Relaxed structures from a DFT study of N at the (11-24)[1-100] symmetric tilt grain boundary in hcp Ru

They can include metastable forms and reference structures, such as a clean host or a free molecule. Learned potentials proposed many of the starting structures, and made any amorphous part.

A bicrystal and its third vector (NRu120), relaxed in r2SCAN:
121
Lattice="4.6836 -6.8859 0 4.6836 6.8859 0.0002 0.0004 0.0003 25.8389" pbc="T T T"
Ru 4.288 -2.734 0
Ru 2.739 0.708 0
Ru 7.418 0.71 0
Ru 4.29 4.153 0
Ru 5.082 -5.185 1.162
Ru 1.955 -1.745 1.162
Ru 6.641 -1.744 1.163
Ru 5.081 1.702 1.162
Ru 4.284 -0.725 1.776
Ru 2.755 2.719 1.778
Ru 7.44 2.719 1.781
Ru 4.282 6.163 1.777
Ru 5.051 -3.062 2.62
Ru 1.991 0.383 2.617
Ru 6.674 0.383 2.615
Ru 5.049 3.828 2.619
Ru 4.263 -5.442 3.558
Ru 2.781 -1.995 3.556
Ru 7.463 -1.999 3.561
Ru 4.264 1.444 3.558
Ru 5.083 -0.936 4.335
Ru 1.963 2.506 4.336
Ru 6.646 2.506 4.341
Ru 5.083 5.952 4.332
Ru 4.31 -3.323 5.191
Ru 2.736 0.121 5.191
Ru 7.416 0.121 5.193
Ru 4.312 3.565 5.188
Ru 5.091 -5.698 6.009
Ru 1.954 -2.254 6.01
Ru 6.641 -2.251 6.011
Ru 5.087 1.189 6.009
Ru 4.302 -1.203 6.88
Ru 2.741 2.246 6.877
Ru 7.432 2.244 6.873
Ru 4.299 5.688 6.866
Ru 5.077 -3.571 7.696
Ru 1.968 -0.133 7.693
Ru 6.645 -0.134 7.69
Ru 5.07 3.31 7.697
Ru 4.313 -5.958 8.545
Ru 4.297 0.937 8.522
Ru 2.743 -2.515 8.552
Ru 7.421 -2.522 8.561
Ru 5.118 -1.453 9.343
Ru 1.927 2 9.347
Ru 6.606 1.995 9.325
Ru 5.125 5.42 9.315
Ru 7.394 -0.366 10.202
Ru 4.336 -3.828 10.272
Ru 2.702 -0.395 10.264
Ru 4.328 3.029 10.274
Ru 5.095 -6.176 11.096
Ru 6.609 -2.788 11.122
Ru 1.93 -2.732 11.098
Ru 5.095 0.701 11.081
Ru 7.419 1.734 11.726
Ru 4.326 5.195 11.724
Ru 4.257 -1.715 11.755
Ru 2.756 1.68 11.757
Ru 5.028 -4.213 12.919
N 7.356 -2.244 12.921
Ru 1.917 -0.749 12.92
Ru 6.562 -0.517 12.92
Ru 5.123 2.69 12.918
Ru 4.246 -1.715 14.084
Ru 2.743 1.684 14.082
Ru 7.408 1.738 14.114
Ru 4.316 5.198 14.115
Ru 5.084 -6.173 14.743
Ru 6.599 -2.785 14.718
Ru 1.919 -2.73 14.743
Ru 5.084 0.703 14.757
Ru 4.323 -3.825 15.568
Ru 2.688 -0.392 15.574
Ru 7.38 -0.363 15.637
Ru 4.314 3.031 15.565
Ru 5.102 -1.449 16.496
Ru 1.911 2.003 16.494
Ru 6.59 1.998 16.516
Ru 5.109 5.424 16.524
Ru 4.296 -5.955 17.293
Ru 2.725 -2.512 17.288
Ru 7.403 -2.52 17.278
Ru 4.279 0.94 17.317
Ru 5.059 -3.568 18.143
Ru 1.949 -0.13 18.146
Ru 6.627 -0.132 18.149
Ru 5.051 3.313 18.142
Ru 4.283 -1.199 18.958
Ru 2.722 2.249 18.963
Ru 7.413 2.247 18.967
Ru 4.28 5.691 18.973
Ru 5.072 -5.694 19.83
Ru 1.935 -2.251 19.829
Ru 6.622 -2.248 19.828
Ru 5.068 1.192 19.831
Ru 4.291 -3.32 20.648
Ru 2.717 0.123 20.648
Ru 7.397 0.124 20.646
Ru 4.293 3.568 20.651
Ru 5.064 -0.933 21.503
Ru 1.944 2.508 21.504
Ru 6.628 2.509 21.499
Ru 5.064 5.954 21.507
Ru 4.245 -5.438 22.28
Ru 2.764 -1.993 22.285
Ru 7.446 -1.997 22.279
Ru 4.246 1.447 22.281
Ru 5.036 -3.059 23.22
Ru 1.976 0.385 23.22
Ru 6.658 0.385 23.222
Ru 5.034 3.831 23.222
Ru 4.272 -0.723 24.062
Ru 2.743 2.722 24.062
Ru 7.428 2.721 24.06
Ru 4.27 6.166 24.061
Ru 5.071 -5.185 24.677
Ru 1.943 -1.741 24.677
Ru 6.629 -1.74 24.677
Ru 5.069 1.703 24.677

A bicrystal and its third vector (NRu60), relaxed in r2SCAN:
61
Lattice="4.6836 0 0.0001 0 6.8859 -0.0002 0.0006 -0.0008 25.8961" pbc="T T T"
Ru 2.741 0.713 0.001
Ru 4.294 4.159 0.001
Ru 0.397 1.705 1.162
Ru 1.954 5.146 1.164
Ru 2.753 2.724 1.777
Ru 4.283 6.168 1.776
Ru 1.988 0.388 2.617
Ru 0.363 3.83 2.622
Ru 4.258 1.454 3.555
Ru 2.776 4.898 3.554
Ru 1.958 2.51 4.341
Ru 0.394 5.96 4.333
Ru 2.73 0.127 5.192
Ru 4.306 3.571 5.188
Ru 0.4 1.193 6.009
Ru 1.949 4.638 6.015
Ru 2.736 2.256 6.867
Ru 4.298 5.694 6.868
Ru 0.383 3.319 7.701
Ru 1.956 6.756 7.686
Ru 4.299 0.947 8.514
Ru 2.734 4.371 8.564
Ru 1.924 2.011 9.343
Ru 0.437 5.428 9.331
Ru 2.703 6.528 10.187
Ru 4.331 3.05 10.275
Ru 0.41 0.703 11.066
Ru 1.918 4.1 11.128
Ru 2.753 1.687 11.755
Ru 4.28 5.208 11.752
N 2.631 4.635 12.949
Ru 1.829 6.353 12.948
Ru 0.391 2.624 12.95
Ru 2.753 1.685 14.142
Ru 4.281 5.204 14.144
Ru 0.41 0.7 14.831
Ru 1.918 4.098 14.769
Ru 4.332 3.047 15.623
Ru 2.703 6.526 15.71
Ru 1.925 2.008 16.554
Ru 0.438 5.425 16.566
Ru 2.734 4.369 17.333
Ru 4.3 0.944 17.383
Ru 0.383 3.316 18.197
Ru 1.956 6.754 18.211
Ru 2.737 2.254 19.03
Ru 4.299 5.691 19.029
Ru 0.401 1.19 19.888
Ru 1.95 4.636 19.883
Ru 2.73 0.124 20.705
Ru 4.307 3.568 20.709
Ru 1.958 2.508 21.556
Ru 0.395 5.957 21.564
Ru 4.259 1.451 22.342
Ru 2.777 4.895 22.343
Ru 1.989 0.385 23.28
Ru 0.364 3.828 23.276
Ru 2.754 2.722 24.12
Ru 4.284 6.166 24.121
Ru 0.397 1.703 24.735
Ru 1.955 5.144 24.733
